Relaxed point defects in ZrGeTe4 (Cmc21)

Each is one defect in a periodic cell, named by the atoms that it adds and removes. Nearby atoms may have rearranged, and its site needn't be the most stable one. Unless it was free, the lattice is the bulk crystal's, which may come from another functional.

Zr in place of one Ge atom (Ge7Te32Zr9, charge +4), loosely relaxed in r2SCAN+rVV10:
48
Lattice="6.0108 8.0971 0 4.0072 0 11.0777 10.0181 -8.0971 0" pbc="T T T"
Zr 4.004 2.35 0.039
Zr 9.904 -2.191 0.609
Te 1.893 1.512 2.016
Te 9.932 1.603 1.963
Te 13.99 1.598 2.007
Ge 5.945 -3.743 2.14
Te 6.016 1.588 2.082
Ge 7.984 4.403 2.137
Ge 4.067 4.157 2.234
Te 4 -1.954 2.519
Te 7.935 -1.935 2.543
Te 5.916 6.101 2.553
Te 11.711 -2.595 2.823
Te 10.202 -4.283 4.601
Te 8.065 3.618 4.722
Te 12.126 3.629 4.704
Te 14.076 -4.457 4.858
Te 6.06 -0.248 5.248
Te 14.082 -0.223 5.173
Te 8.079 7.843 5.162
Te 10.09 -0.213 5.272
Zr 10.057 5.648 5.54
Zr 8.052 -2.388 5.568
Zr 16.095 -2.424 5.567
Zr 12.104 -2.337 5.75
Ge 12.121 -4.421 7.619
Te 6.027 -1.612 7.627
Te 14.17 -1.459 7.637
Ge 6.055 3.661 7.625
Ge 14.036 3.762 7.645
Te 8.095 6.558 7.589
Te 10.029 -1.517 7.678
Ge 10.007 3.75 7.695
Te 14.067 -6.21 8.004
Te 12.02 2.018 8.005
Te 16.078 2.007 7.981
Te 8.028 1.951 8.08
Te 14.002 4.472 10.243
Te 11.991 -3.667 10.269
Te 15.959 -3.666 10.345
Te 9.87 4.517 10.297
Te 13.954 0.372 10.483
Te 6.037 0.151 10.685
Te 17.921 0.179 10.699
Te 10.023 0.273 10.727
Zr 14.006 -5.927 10.953
Zr 11.914 2.539 11.028
Zr 16.019 2.447 11.068

Zr in place of one Ge atom (Ge7Te32Zr9, charge -2, atomic moments summing to 1.2 μB), relaxed in r2SCAN+rVV10:
48
Lattice="6.0108 8.0971 0 4.0072 0 11.0777 10.0181 -8.0971 0" pbc="T T T"
Zr 3.969 2.416 0.03
Zr 7.985 2.498 0.023
Zr 11.979 2.472 0.047
Zr 10.031 -3.915 1.765
Te 11.961 -6.105 2.142
Ge 5.991 -3.654 2.118
Ge 14.022 -3.62 2.072
Te 5.945 1.602 2.078
Te 9.977 1.63 2.064
Te 14.071 1.803 2.118
Ge 7.989 4.436 2.138
Te 8.02 -1.978 2.53
Te 3.981 -1.919 2.536
Te 12.011 -1.943 2.543
Te 6.056 6.219 2.536
Te 10.002 -4.465 4.735
Te 14.026 -4.369 4.657
Te 8.004 3.641 4.718
Te 12.04 3.664 4.702
Te 10.022 -0.268 5.099
Te 6.03 -0.289 5.216
Te 14.003 -0.233 5.237
Te 7.997 7.841 5.206
Zr 10.033 5.646 5.544
Zr 8.088 -2.415 5.587
Zr 11.956 -2.41 5.577
Zr 16.029 -2.407 5.553
Te 6.017 -1.656 7.599
Te 14.048 -1.578 7.624
Ge 5.983 3.668 7.622
Te 8.045 6.505 7.62
Ge 12.056 -4.4 7.662
Te 10.036 -1.782 7.736
Ge 10.025 3.716 7.653
Ge 14.076 3.747 7.682
Te 14.049 -6.241 7.813
Te 8.021 1.962 8.052
Te 12.013 1.964 8.056
Te 16.049 1.978 8.104
Te 9.949 4.498 10.242
Te 12.098 -3.735 10.333
Te 15.9 -3.711 10.31
Te 14.016 4.495 10.275
Te 6.176 0.087 10.608
Te 10.062 0.307 10.715
Te 13.975 0.316 10.726
Zr 14.143 -6.145 10.789
Te 17.93 0.191 10.832

Zr in place of one Ge atom (Ge7Te32Zr9, charge -4), loosely relaxed in r2SCAN+rVV10:
48
Lattice="6.0108 8.0971 0 4.0072 0 11.0777 10.0181 -8.0971 0" pbc="T T T"
Zr 3.997 2.414 0.038
Zr 7.95 2.469 0.015
Zr 12.035 2.371 0.083
Zr 10.03 -3.929 1.864
Te 9.954 1.622 2.043
Ge 6.05 -3.691 2.132
Ge 14.018 -3.618 2.088
Te 5.928 1.684 2.077
Ge 7.986 4.42 2.105
Te 11.972 -6.1 2.171
Te 14.135 1.959 2.21
Te 4.006 -1.946 2.509
Te 8.036 -1.939 2.54
Te 6.057 6.217 2.51
Te 12 -1.912 2.578
Te 14.004 -4.337 4.69
Te 8.019 3.63 4.679
Te 12.101 3.7 4.742
Te 10.078 -4.399 4.823
Te 10.072 -0.229 5.03
Te 6.028 -0.264 5.208
Te 14.075 -0.167 5.22
Te 8.034 7.838 5.18
Zr 16.036 -2.413 5.519
Zr 10.042 5.641 5.504
Zr 8.148 -2.341 5.625
Zr 11.952 -2.312 5.641
Te 8.036 6.373 7.534
Te 6.006 -1.618 7.601
Te 14.09 -1.511 7.619
Ge 5.941 3.663 7.625
Ge 10.016 3.718 7.625
Ge 12.033 -4.353 7.697
Ge 14.101 3.776 7.681
Te 10.019 -1.93 7.838
Te 14.01 -6.242 7.869
Te 8.001 1.972 8.053
Te 11.993 1.965 8.06
Te 16.055 1.995 8.121
Te 9.936 4.52 10.219
Te 15.844 -3.807 10.338
Te 14.036 4.42 10.309
Te 12.119 -3.786 10.396
Te 17.807 0.071 10.498
Te 10.055 0.361 10.5
Te 6.132 0.107 10.64
Te 13.948 0.291 10.719
Zr 13.965 -6.286 10.859

Zr in place of one Ge atom (Ge7Te32Zr9, charge +1, atomic moments summing to 0.7 μB), loosely relaxed in r2SCAN+rVV10:
48
Lattice="6.0108 8.0971 0 4.0072 0 11.0777 10.0181 -8.0971 0" pbc="T T T"
Zr 4.015 2.486 0.029
Zr 7.988 2.49 0.027
Zr 11.974 2.461 0
Zr 10.039 -3.634 1.785
Te 14.051 1.701 2.017
Te 11.885 -6.365 2.066
Ge 5.97 -3.703 2.127
Ge 14.078 -3.641 2.103
Te 5.947 1.624 2.085
Te 9.985 1.611 2.067
Ge 8.007 4.398 2.165
Te 7.938 -1.899 2.512
Te 12.126 -1.858 2.518
Te 3.993 -1.949 2.571
Te 6.063 6.184 2.556
Te 10.072 -4.493 4.575
Te 14.046 -4.435 4.665
Te 8.02 3.61 4.746
Te 12.038 3.612 4.702
Te 10.023 -0.276 5.225
Te 14.027 -0.263 5.239
Te 8.021 7.807 5.242
Te 6.054 -0.314 5.256
Zr 8.032 -2.486 5.541
Zr 12.05 -2.441 5.522
Zr 16.047 -2.451 5.573
Zr 10.035 5.624 5.583
Ge 12.063 -4.431 7.62
Te 6.049 -1.659 7.649
Te 10.051 -1.648 7.594
Te 14.055 -1.596 7.626
Te 8.047 6.483 7.647
Ge 5.986 3.651 7.652
Ge 10.025 3.709 7.685
Ge 14.036 3.694 7.659
Te 14.029 -6.252 7.872
Te 8.015 1.955 8.088
Te 12.017 1.953 8.062
Te 16.042 1.953 8.055
Te 14.007 4.506 10.241
Te 12.056 -3.661 10.283
Te 15.919 -3.658 10.323
Te 9.978 4.533 10.257
Te 17.901 0.193 10.743
Te 10.031 0.322 10.741
Te 13.966 0.315 10.717
Zr 13.988 -5.929 10.822
Te 6.103 0.233 10.791

Zr in place of one Ge atom (Ge7Te32Zr9, charge +3, atomic moments summing to 0.6 μB), loosely relaxed in r2SCAN+rVV10:
48
Lattice="6.0108 8.0971 0 4.0072 0 11.0777 10.0181 -8.0971 0" pbc="T T T"
Zr 3.998 2.359 0.019
Zr 12.017 2.43 0.018
Zr 9.907 -2.228 0.613
Te 9.93 1.543 1.968
Te 1.915 1.571 2.036
Te 14.023 1.641 2.045
Te 5.999 1.577 2.064
Ge 7.99 4.382 2.125
Ge 5.943 -3.755 2.154
Ge 4.067 4.176 2.207
Te 3.995 -1.964 2.52
Te 5.94 6.1 2.525
Te 7.935 -1.975 2.571
Te 11.664 -2.688 2.788
Te 10.145 -4.347 4.746
Te 8.056 3.615 4.707
Te 12.099 3.621 4.718
Te 14.078 -4.458 4.831
Te 14.063 -0.232 5.104
Te 6.055 -0.259 5.248
Te 10.076 -0.229 5.247
Te 8.077 7.853 5.168
Zr 16.097 -2.415 5.543
Zr 10.053 5.646 5.54
Zr 8.051 -2.412 5.586
Zr 12.08 -2.355 5.709
Ge 12.105 -4.383 7.628
Te 6.019 -1.617 7.632
Te 14.159 -1.447 7.589
Ge 6.04 3.693 7.601
Te 8.086 6.548 7.582
Te 10.032 -1.504 7.671
Ge 10.013 3.736 7.68
Ge 14.052 3.743 7.66
Te 14.059 -6.156 8.034
Te 12.027 1.999 7.996
Te 16.095 2.004 8.022
Te 8.01 1.964 8.06
Te 11.945 -3.642 10.279
Te 16.013 -3.621 10.298
Te 9.915 4.495 10.276
Te 14.007 4.46 10.258
Te 13.993 0.349 10.463
Te 6.013 0.197 10.723
Te 17.986 0.232 10.742
Te 10.022 0.26 10.711
Zr 14.025 -5.775 11.011
Zr 11.935 2.503 11.025

Zr in place of one Ge atom (Ge7Te32Zr9, charge -1, atomic moments summing to 0.6 μB), loosely relaxed in r2SCAN+rVV10:
48
Lattice="6.0108 8.0971 0 4.0072 0 11.0777 10.0181 -8.0971 0" pbc="T T T"
Zr 4.032 2.509 0.015
Zr 8.005 2.495 0.044
Zr 11.958 2.456 0.05
Zr 10.04 -3.887 1.69
Te 11.98 -6.184 2.089
Ge 14.065 -3.572 2.056
Te 5.947 1.623 2.075
Te 9.978 1.573 2.084
Te 14.074 1.721 2.07
Ge 5.995 -3.683 2.15
Ge 8.022 4.419 2.166
Te 8.018 -1.996 2.527
Te 12.018 -1.949 2.517
Te 6.091 6.213 2.546
Te 4.005 -1.934 2.58
Te 14.042 -4.387 4.621
Te 10.025 -4.481 4.683
Te 8.021 3.638 4.744
Te 12.032 3.646 4.738
Te 10.027 -0.277 5.138
Te 6.057 -0.298 5.232
Te 14.006 -0.25 5.208
Te 8.004 7.822 5.22
Zr 11.982 -2.43 5.539
Zr 8.077 -2.443 5.58
Zr 16.033 -2.422 5.553
Zr 10.041 5.651 5.592
Ge 12.034 -4.422 7.635
Te 14.04 -1.597 7.6
Ge 5.975 3.658 7.608
Te 8.027 6.496 7.642
Te 10.044 -1.727 7.678
Te 6.039 -1.61 7.653
Ge 10.031 3.719 7.684
Ge 14.061 3.732 7.694
Te 14.025 -6.246 7.755
Te 8.017 1.965 8.07
Te 12.02 1.965 8.074
Te 16.031 1.957 8.099
Te 10.001 4.546 10.248
Te 12.066 -3.708 10.323
Te 15.908 -3.69 10.281
Te 14.025 4.506 10.281
Zr 14.001 -6.051 10.699
Te 10.034 0.334 10.707
Te 13.955 0.298 10.724
Te 6.08 0.213 10.847
Te 17.895 0.156 10.815

Zr in place of one Ge atom (Ge7Te32Zr9, charge -3, atomic moments summing to 0.6 μB), loosely relaxed in r2SCAN+rVV10:
48
Lattice="6.0108 8.0971 0 4.0072 0 11.0777 10.0181 -8.0971 0" pbc="T T T"
Zr 3.957 2.407 0.046
Zr 7.969 2.481 0.004
Zr 11.967 2.461 0.044
Zr 10.042 -3.938 1.8
Te 9.965 1.678 2.026
Ge 6.005 -3.666 2.114
Ge 14.002 -3.619 2.084
Te 5.931 1.618 2.063
Te 14.093 1.791 2.126
Ge 7.978 4.431 2.123
Te 11.962 -6.063 2.184
Te 8.036 -1.973 2.522
Te 3.989 -1.934 2.51
Te 6.051 6.218 2.535
Te 11.992 -1.917 2.553
Te 14.019 -4.342 4.687
Te 7.999 3.635 4.708
Te 12.065 3.671 4.707
Te 9.993 -4.45 4.761
Te 10.029 -0.276 4.949
Te 6.017 -0.273 5.216
Te 8.008 7.849 5.194
Te 14.011 -0.205 5.268
Zr 10.046 5.633 5.524
Zr 8.137 -2.362 5.6
Zr 11.917 -2.356 5.603
Zr 16.03 -2.4 5.555
Te 6.013 -1.66 7.58
Te 14.053 -1.57 7.643
Ge 5.984 3.666 7.63
Ge 10.022 3.703 7.64
Te 8.06 6.519 7.613
Ge 12.028 -4.379 7.682
Ge 14.104 3.774 7.687
Te 14.058 -6.236 7.835
Te 10.037 -1.95 7.834
Te 8.019 1.957 8.053
Te 11.99 1.955 8.055
Te 16.05 1.975 8.107
Te 9.927 4.491 10.232
Te 15.897 -3.7 10.314
Te 14 4.475 10.284
Te 12.095 -3.751 10.356
Te 6.204 0.07 10.565
Te 10.047 0.317 10.649
Te 13.967 0.292 10.724
Zr 14.19 -6.172 10.809
Te 17.931 0.193 10.825

Zr in place of one Ge atom (Ge7Te32Zr9, charge -5, atomic moments summing to 0.6 μB), loosely relaxed in r2SCAN+rVV10:
48
Lattice="6.0108 8.0971 0 4.0072 0 11.0777 10.0181 -8.0971 0" pbc="T T T"
Zr 7.94 2.465 -0.001
Zr 3.951 2.35 0.064
Zr 12.078 2.375 0.073
Zr 10.033 -3.833 1.923
Te 9.968 1.648 2.026
Ge 6.04 -3.681 2.109
Ge 14.012 -3.655 2.113
Te 5.931 1.666 2.083
Ge 7.967 4.423 2.087
Te 11.941 -6.091 2.23
Te 14.15 1.983 2.226
Te 3.986 -1.939 2.485
Te 8.002 -1.89 2.548
Te 6.048 6.231 2.498
Te 12.047 -1.864 2.6
Te 14.01 -4.338 4.723
Te 7.999 3.612 4.658
Te 12.079 3.674 4.701
Te 10.066 -4.382 4.826
Te 10.059 -0.24 5.016
Te 6.009 -0.248 5.232
Te 14.076 -0.174 5.241
Te 8.045 7.859 5.23
Zr 16.061 -2.409 5.522
Zr 10.031 5.633 5.484
Zr 8.116 -2.348 5.605
Zr 11.947 -2.313 5.657
Te 5.975 -1.746 7.55
Te 8.044 6.298 7.539
Te 14.098 -1.527 7.637
Ge 5.947 3.651 7.646
Ge 10.001 3.686 7.593
Ge 12.055 -4.364 7.699
Ge 14.095 3.757 7.654
Te 9.992 -1.939 7.832
Te 14.016 -6.243 7.959
Te 11.99 1.956 8.049
Te 7.992 1.939 8.073
Te 16.065 1.992 8.113
Te 9.914 4.476 10.21
Te 14.031 4.407 10.287
Te 15.873 -3.773 10.362
Te 12.112 -3.742 10.382
Te 6.171 0.138 10.445
Te 17.858 0.147 10.421
Te 10.062 0.336 10.505
Te 13.971 0.296 10.715
Zr 14.033 -6.195 10.995

Zr in place of one Te atom (Ge8Te31Zr9, charge +2, atomic moments summing to 1.2 μB), loosely relaxed in r2SCAN+rVV10:
48
Lattice="6.0108 8.0971 0 4.0072 0 11.0777 10.0181 -8.0971 0" pbc="T T T"
Zr 3.949 2.404 0.065
Zr 8.029 2.388 0.056
Te 13.999 1.55 2.044
Ge 5.982 -3.771 2.07
Ge 10.008 -3.766 2.089
Te 1.904 1.527 2.067
Te 5.963 1.474 2.065
Te 10.01 1.485 2.082
Ge 8.061 4.313 2.118
Ge 14.008 -3.752 2.185
Te 4.015 -2.013 2.538
Te 8.016 -2.015 2.525
Te 12.006 -1.976 2.481
Te 6.055 6.051 2.592
Te 14.133 -4.626 4.726
Te 10.037 -4.518 4.669
Te 12.015 3.473 4.692
Te 8.015 3.569 4.741
Te 13.998 -0.297 5.146
Te 6.089 -0.296 5.171
Te 8.033 7.806 5.207
Zr 12.185 -2.608 5.385
Zr 7.939 -2.554 5.462
Zr 16.036 -2.46 5.591
Zr 10.054 5.672 5.551
Zr 10.004 1.895 6.089
Te 10.07 -0.989 6.55
Te 6.075 -1.697 7.593
Te 13.977 -1.616 7.559
Te 8.039 6.45 7.619
Ge 11.986 -4.411 7.667
Ge 5.92 3.717 7.686
Ge 14.168 3.706 7.657
Ge 10.011 3.936 7.855
Te 13.98 -6.162 8.014
Te 16.061 1.868 8.009
Te 7.902 1.933 8.099
Te 12.12 1.999 8.075
Te 11.943 -3.635 10.238
Te 15.997 -3.642 10.256
Te 14.01 4.435 10.26
Te 9.979 4.465 10.398
Te 13.983 0.206 10.704
Te 18.021 0.214 10.725
Te 5.987 0.253 10.707
Te 9.99 0.273 10.678
Zr 13.977 -5.673 11.05
Zr 16.011 2.365 11.059

Zr in place of one Te atom (Ge8Te31Zr9, charge +4), loosely relaxed in r2SCAN+rVV10:
48
Lattice="6.0108 8.0971 0 4.0072 0 11.0777 10.0181 -8.0971 0" pbc="T T T"
Zr 3.953 2.414 0.077
Zr 8.009 2.386 0.059
Ge 5.991 -3.718 2.003
Te 13.992 1.553 2.041
Ge 10.012 -3.753 2.095
Te 1.922 1.547 2.073
Te 5.961 1.499 2.083
Te 10.009 1.53 2.064
Ge 8.057 4.349 2.075
Ge 14.004 -3.735 2.192
Te 4.009 -1.995 2.533
Te 8.02 -2.001 2.535
Te 12.007 -1.962 2.489
Te 6.057 6.068 2.591
Te 14.138 -4.65 4.725
Te 10.025 -4.515 4.687
Te 12.007 3.469 4.684
Te 8.009 3.555 4.725
Te 6.055 -0.327 5.186
Te 14.023 -0.309 5.157
Te 8.047 7.779 5.225
Zr 7.951 -2.571 5.448
Zr 12.215 -2.626 5.37
Zr 10.031 5.642 5.531
Zr 16.025 -2.475 5.589
Zr 10.003 1.885 6.024
Te 10.079 -0.95 6.468
Te 6.104 -1.673 7.599
Te 13.969 -1.641 7.569
Te 8.021 6.434 7.628
Ge 11.994 -4.437 7.661
Ge 5.911 3.719 7.709
Ge 14.157 3.667 7.668
Ge 10.04 3.973 7.883
Te 13.997 -6.189 8.029
Te 16.051 1.842 8.017
Te 7.979 1.958 8.091
Te 12.062 1.968 8.083
Te 11.943 -3.646 10.231
Te 16 -3.644 10.265
Te 13.992 4.43 10.252
Te 9.967 4.51 10.419
Te 5.985 0.244 10.737
Te 13.975 0.189 10.739
Te 18.015 0.208 10.732
Te 9.979 0.265 10.717
Zr 16.019 2.363 11.048
Zr 13.977 -5.678 11.058

Zr in place of one Te atom (Ge8Te31Zr9, charge -2, atomic moments summing to 1.2 μB), loosely relaxed in r2SCAN+rVV10:
48
Lattice="6.0108 8.0971 0 4.0072 0 11.0777 10.0181 -8.0971 0" pbc="T T T"
Zr 8.078 2.317 0.105
Zr 11.934 2.273 0.149
Te 5.904 1.498 1.919
Te 1.98 1.543 1.985
Ge 10.004 -3.779 2.144
Te 14.048 1.477 2.108
Ge 4.015 4.344 2.075
Ge 8.077 4.323 2.165
Ge 6.013 -3.846 2.257
Te 11.989 -1.99 2.513
Te 9.885 1.538 2.453
Te 6.037 6.082 2.527
Te 4.093 -1.999 2.563
Te 8.052 -2.009 2.591
Te 14.116 -4.568 4.639
Te 9.995 -4.481 4.762
Te 8.076 3.8 4.785
Te 12 3.606 4.858
Te 6.279 -0.023 4.98
Te 13.956 -0.238 5.233
Zr 8.833 0.964 5.224
Te 8.036 7.855 5.17
Zr 12.13 -2.557 5.443
Zr 7.961 -2.409 5.597
Zr 15.971 -2.399 5.55
Zr 10.216 5.835 5.614
Te 10.133 -1.016 6.941
Te 13.963 -1.78 7.562
Ge 5.97 3.73 7.597
Te 8.039 6.554 7.588
Ge 12 -4.418 7.696
Ge 10.269 3.929 7.725
Ge 8.139 -4.277 7.807
Te 6.075 -1.853 7.83
Te 8.045 2.047 7.883
Te 14.02 -6.155 7.991
Te 16.047 1.901 8.149
Te 12.171 2.059 8.12
Te 16.017 -3.678 10.2
Te 11.948 -3.705 10.315
Te 10.027 4.392 10.34
Te 14.032 0.299 10.392
Te 14.072 4.435 10.435
Te 10.018 0.236 10.474
Te 6.009 0.204 10.623
Te 18.038 0.21 10.738
Zr 8.013 2.366 10.999
Zr 13.997 -5.688 11.054

Zr in place of one Te atom (Ge8Te31Zr9, charge -4), relaxed in r2SCAN+rVV10:
48
Lattice="6.0108 8.0971 0 4.0072 0 11.0777 10.0181 -8.0971 0" pbc="T T T"
Zr 9.985 -5.661 0.023
Zr 4.135 2.3 0.067
Zr 8.081 2.263 0.129
Zr 12.056 2.311 0.077
Te 1.991 1.625 2.067
Te 14.038 1.593 2.113
Ge 4.077 4.332 2.147
Ge 5.945 -3.761 2.241
Ge 10.097 -3.717 2.173
Te 6.091 1.743 2.209
Ge 8.054 4.31 2.212
Te 10.161 1.697 2.293
Te 12.091 -1.95 2.52
Te 8.045 -1.914 2.562
Te 6.065 6.081 2.616
Te 4.013 -1.947 2.728
Zr 8.135 0.661 3.931
Te 14.088 -4.509 4.74
Te 9.994 -4.38 4.785
Te 8.08 3.59 4.833
Te 12.001 3.635 4.848
Te 8.064 7.734 5.02
Te 5.91 -0.164 5.286
Te 14.087 -0.226 5.265
Zr 12.178 -2.482 5.478
Zr 7.851 -2.42 5.637
Zr 16.107 -2.412 5.66
Zr 10 5.73 5.793
Te 10.035 -0.5 5.933
Te 13.976 -1.736 7.597
Ge 12.027 -4.386 7.702
Ge 6.075 3.703 7.719
Ge 10.089 3.714 7.8
Ge 14.153 3.778 7.807
Te 6.073 -1.909 7.936
Te 7.981 6.116 7.871
Te 14.008 -6.143 8.066
Te 8.045 1.931 8.141
Te 16.114 1.909 8.091
Te 12.173 1.998 8.169
Te 10.096 0.259 10.243
Te 16.072 -3.735 10.333
Te 11.974 -3.623 10.299
Te 14.12 0.279 10.425
Te 10.086 4.384 10.405
Te 14.063 4.431 10.435
Te 18.115 0.291 10.522
Te 6.022 0.228 10.765

Zr in place of one Te atom (Ge8Te31Zr9, charge +3, atomic moments summing to 0.6 μB), loosely relaxed in r2SCAN+rVV10:
48
Lattice="6.0108 8.0971 0 4.0072 0 11.0777 10.0181 -8.0971 0" pbc="T T T"
Zr 3.957 2.414 0.073
Zr 8.018 2.39 0.063
Ge 5.984 -3.746 2.038
Te 13.997 1.555 2.038
Ge 10.015 -3.765 2.083
Te 1.913 1.54 2.066
Te 5.956 1.496 2.084
Te 10.009 1.515 2.084
Ge 8.056 4.325 2.107
Ge 14.003 -3.742 2.188
Te 4.011 -2.006 2.531
Te 8.024 -2.017 2.525
Te 12.004 -1.97 2.492
Te 6.049 6.057 2.599
Te 14.134 -4.637 4.726
Te 10.04 -4.531 4.666
Te 12.011 3.478 4.688
Te 8.009 3.569 4.736
Te 6.076 -0.322 5.183
Te 14.007 -0.305 5.154
Te 8.045 7.79 5.215
Zr 12.194 -2.625 5.386
Zr 7.958 -2.583 5.454
Zr 10.034 5.651 5.538
Zr 16.024 -2.466 5.599
Zr 10.003 1.863 6.03
Te 10.074 -0.986 6.5
Te 6.105 -1.673 7.594
Te 13.964 -1.623 7.571
Te 8.024 6.451 7.626
Ge 11.985 -4.427 7.665
Ge 5.917 3.722 7.696
Ge 14.166 3.683 7.657
Ge 10.024 3.966 7.863
Te 13.993 -6.176 8.022
Te 16.052 1.85 8.013
Te 7.975 1.981 8.09
Te 12.061 1.991 8.073
Te 11.942 -3.642 10.232
Te 13.996 4.434 10.25
Te 16.003 -3.643 10.261
Te 9.98 4.495 10.41
Te 5.986 0.243 10.726
Te 13.976 0.204 10.724
Te 18.016 0.211 10.726
Te 9.989 0.268 10.712
Zr 13.979 -5.677 11.051
Zr 16.009 2.366 11.056

Zr in place of one Te atom (Ge8Te31Zr9, charge +1, atomic moments summing to 0.6 μB), loosely relaxed in r2SCAN+rVV10:
48
Lattice="6.0108 8.0971 0 4.0072 0 11.0777 10.0181 -8.0971 0" pbc="T T T"
Zr 3.936 2.403 0.019
Zr 12.001 2.357 0.005
Zr 8.005 2.396 0.052
Te 5.946 1.581 1.998
Ge 5.978 -3.751 2.077
Ge 10 -3.78 2.087
Te 1.909 1.527 2.051
Te 9.991 1.502 2.096
Te 14.001 1.537 2.056
Ge 8.064 4.342 2.097
Ge 13.997 -3.751 2.169
Te 4.032 -1.971 2.519
Te 8.021 -2.014 2.533
Te 11.986 -1.985 2.501
Te 6.042 6.054 2.598
Te 14.116 -4.616 4.725
Te 10.006 -4.485 4.686
Te 12 3.463 4.693
Te 8.034 3.63 4.741
Te 6.123 -0.337 4.857
Te 13.979 -0.295 5.16
Te 8.027 7.825 5.241
Zr 12.158 -2.6 5.412
Zr 7.875 -2.505 5.497
Zr 10.124 5.743 5.52
Zr 16.028 -2.462 5.598
Zr 9.947 1.934 6.129
Te 10.048 -0.984 6.618
Te 13.988 -1.623 7.573
Te 8.057 6.434 7.611
Ge 11.994 -4.424 7.681
Te 5.971 -1.94 7.675
Ge 5.935 3.695 7.676
Ge 14.187 3.723 7.673
Ge 10.305 4.003 7.895
Te 13.989 -6.175 8.012
Te 16.077 1.863 8.034
Te 7.848 1.878 8.076
Te 12.152 1.985 8.074
Te 15.975 -3.638 10.245
Te 11.946 -3.651 10.258
Te 14.017 4.42 10.273
Te 9.958 4.435 10.418
Te 5.988 0.232 10.688
Te 13.982 0.195 10.734
Te 18.024 0.21 10.729
Te 9.985 0.259 10.674
Zr 13.991 -5.69 11.056

Zr in place of one Te atom (Ge8Te31Zr9, charge -1, atomic moments summing to 0.6 μB), relaxed in r2SCAN+rVV10:
48
Lattice="6.0108 8.0971 0 4.0072 0 11.0777 10.0181 -8.0971 0" pbc="T T T"
Zr 8.085 2.33 0.136
Zr 11.939 2.272 0.148
Te 5.883 1.41 1.903
Te 1.962 1.557 1.994
Ge 9.992 -3.785 2.123
Te 14.036 1.496 2.104
Ge 4.034 4.358 2.094
Ge 8.057 4.348 2.184
Ge 5.99 -3.858 2.269
Te 12.001 -1.999 2.469
Te 9.839 1.528 2.487
Te 6.033 6.128 2.546
Te 4.075 -1.991 2.567
Te 8.037 -2.024 2.569
Te 14.162 -4.611 4.655
Te 10.008 -4.506 4.732
Te 8.087 3.818 4.805
Te 11.986 3.579 4.866
Te 6.292 -0.024 4.975
Te 13.958 -0.261 5.217
Zr 8.829 0.994 5.213
Te 8.046 7.877 5.197
Zr 12.182 -2.615 5.399
Zr 7.951 -2.442 5.579
Zr 15.995 -2.396 5.562
Zr 10.216 5.839 5.618
Te 10.148 -1.019 6.821
Te 13.961 -1.759 7.548
Ge 5.982 3.735 7.611
Te 8.045 6.564 7.604
Ge 12.005 -4.444 7.676
Ge 10.275 3.95 7.736
Ge 8.141 -4.291 7.802
Te 6.084 -1.853 7.82
Te 8.047 2.046 7.902
Te 14.037 -6.153 7.997
Te 16.05 1.902 8.157
Te 12.152 2.074 8.154
Te 16.001 -3.651 10.201
Te 11.938 -3.717 10.279
Te 14.03 0.302 10.426
Te 10.03 4.398 10.358
Te 14.066 4.425 10.436
Te 10.008 0.277 10.484
Te 6.021 0.209 10.649
Te 18.05 0.214 10.74
Zr 7.984 2.4 11.001
Zr 13.993 -5.686 11.05

Zr in place of one Te atom (Ge8Te31Zr9, charge -3, atomic moments summing to 0.6 μB), relaxed in r2SCAN+rVV10:
48
Lattice="6.0108 8.0971 0 4.0072 0 11.0777 10.0181 -8.0971 0" pbc="T T T"
Zr 10.021 -5.688 0.009
Zr 7.989 2.25 0.092
Zr 11.918 2.269 0.167
Te 2.011 1.514 2.018
Te 14.041 1.494 2.129
Te 5.952 1.869 2.08
Ge 4.057 4.319 2.101
Ge 8.06 4.332 2.131
Ge 5.999 -3.817 2.239
Ge 10.025 -3.759 2.157
Te 9.849 1.575 2.448
Te 4.122 -1.959 2.543
Te 6.024 6.1 2.537
Te 8.058 -2.007 2.574
Te 11.953 -1.949 2.578
Te 14.071 -4.541 4.684
Te 9.985 -4.512 4.76
Te 11.998 3.588 4.83
Te 8.068 3.817 4.758
Te 6.232 -0.067 4.92
Zr 8.754 0.967 5.16
Te 8.034 7.854 5.193
Te 13.968 -0.251 5.255
Zr 12.097 -2.542 5.466
Zr 7.957 -2.425 5.578
Zr 15.965 -2.412 5.561
Zr 10.225 5.824 5.587
Te 10.102 -0.931 6.799
Te 13.951 -1.787 7.582
Ge 6.004 3.718 7.615
Te 8.054 6.531 7.599
Ge 12.001 -4.431 7.709
Ge 10.267 3.908 7.697
Ge 8.126 -4.283 7.796
Te 6.076 -1.876 7.813
Te 8.045 1.999 7.863
Te 14.038 -6.147 8.022
Te 12.167 2.045 8.113
Te 16.052 1.905 8.176
Te 16.075 -3.738 10.234
Te 11.951 -3.726 10.321
Te 10.048 0.19 10.258
Te 10.019 4.389 10.308
Te 14.04 0.279 10.416
Te 14.048 4.39 10.427
Te 6.022 0.184 10.674
Te 18.048 0.222 10.768
Zr 8.144 2.263 11.043
